Relaxed structures: CaFI on MoSSe

In the stack, the two sheets are strained by up to about 3% to share a cell.

The stack (Ca20F20I20Mo17S17Se17), relaxed in r2SCAN+rVV10:
111
Lattice="8.7445 0 0 -0.3001 17.9309 0 0 0 26.7634" pbc="T T F"
S 1.876 0.355 7.008
S 7.517 1.407 7.012
S 4.412 2.461 7.011
S 1.309 3.514 7.01
S 6.951 4.571 7.008
S 3.847 5.625 7.004
S 0.744 6.679 7.007
S 6.382 7.736 7.006
S 3.278 8.793 7.008
S 0.175 9.847 7.01
S 5.814 10.902 7.011
S 2.71 11.953 7.015
S 8.351 13.003 7.01
S 5.247 14.059 7.008
S 2.146 15.116 7.004
S 7.786 16.175 7
S 4.681 17.232 7.004
Mo 0.007 0.001 8.522
Mo 5.647 1.055 8.527
Mo 2.543 2.109 8.529
Mo 8.184 3.163 8.526
Mo 5.081 4.218 8.522
Mo 1.978 5.273 8.521
Mo 7.617 6.331 8.521
Mo 4.512 7.384 8.519
Mo 1.406 8.436 8.52
Mo 7.046 9.492 8.522
Mo 3.944 10.548 8.527
Mo 0.841 11.601 8.531
Mo 6.481 12.657 8.53
Mo 3.377 13.711 8.525
Mo 0.273 14.763 8.514
Mo 5.913 15.819 8.512
Mo 2.81 16.877 8.516
Se 1.88 0.347 10.212
Se 7.518 1.404 10.218
Se 4.413 2.463 10.217
Se 1.31 3.522 10.211
Se 6.954 4.578 10.203
Se 3.854 5.627 10.202
Se 0.746 6.678 10.209
Se 6.379 7.735 10.209
Se 3.273 8.787 10.206
Se 0.17 9.837 10.208
Se 5.816 10.897 10.213
Se 2.715 11.955 10.218
Se 8.355 13.012 10.217
Se 5.248 14.07 10.212
Se 2.139 15.124 10.197
Se 7.783 16.169 10.19
Se 4.684 17.22 10.199
I 4.679 0.178 13.92
I 1.153 1.962 13.91
I 6.365 3.751 13.918
I 2.832 5.549 13.916
I 8.059 7.343 13.907
I 4.539 9.137 13.91
I 1.007 10.933 13.91
I 6.225 12.721 13.907
I 2.702 14.508 13.922
I 7.913 16.31 13.934
Ca 7.291 1.068 15.579
Ca 3.762 2.858 15.578
Ca 0.235 4.651 15.577
Ca 5.452 6.446 15.577
Ca 1.923 8.241 15.576
Ca 7.141 10.033 15.576
Ca 3.613 11.825 15.577
Ca 0.086 13.616 15.578
Ca 5.302 15.411 15.579
Ca 1.774 17.207 15.579
F 0.309 0.171 16.846
F 2.918 1.066 16.846
F 5.526 1.963 16.844
F 8.135 2.86 16.844
F 1.999 3.756 16.845
F 4.605 4.653 16.843
F 7.216 5.549 16.844
F 1.079 6.447 16.842
F 3.687 7.343 16.844
F 6.297 8.239 16.843
F 0.159 9.135 16.843
F 2.769 10.031 16.844
F 5.377 10.929 16.842
F 7.984 11.825 16.844
F 1.849 12.721 16.846
F 4.457 13.617 16.844
F 7.066 14.512 16.845
F 0.93 15.411 16.842
F 3.537 16.308 16.845
F 6.146 17.205 16.844
Ca 4.683 0.169 18.12
Ca 1.155 1.963 18.121
Ca 6.37 3.757 18.12
Ca 2.843 5.55 18.12
Ca 8.06 7.341 18.121
Ca 4.533 9.135 18.12
Ca 1.005 10.929 18.121
Ca 6.22 12.722 18.12
Ca 2.693 14.515 18.12
Ca 7.91 16.307 18.12
I 7.291 1.066 19.779
I 3.763 2.86 19.779
I 0.235 4.653 19.779
I 5.452 6.446 19.779
I 1.924 8.239 19.778
I 7.141 10.032 19.779
I 3.613 11.825 19.779
I 0.085 13.618 19.779
I 5.302 15.411 19.779
I 1.774 17.205 19.779
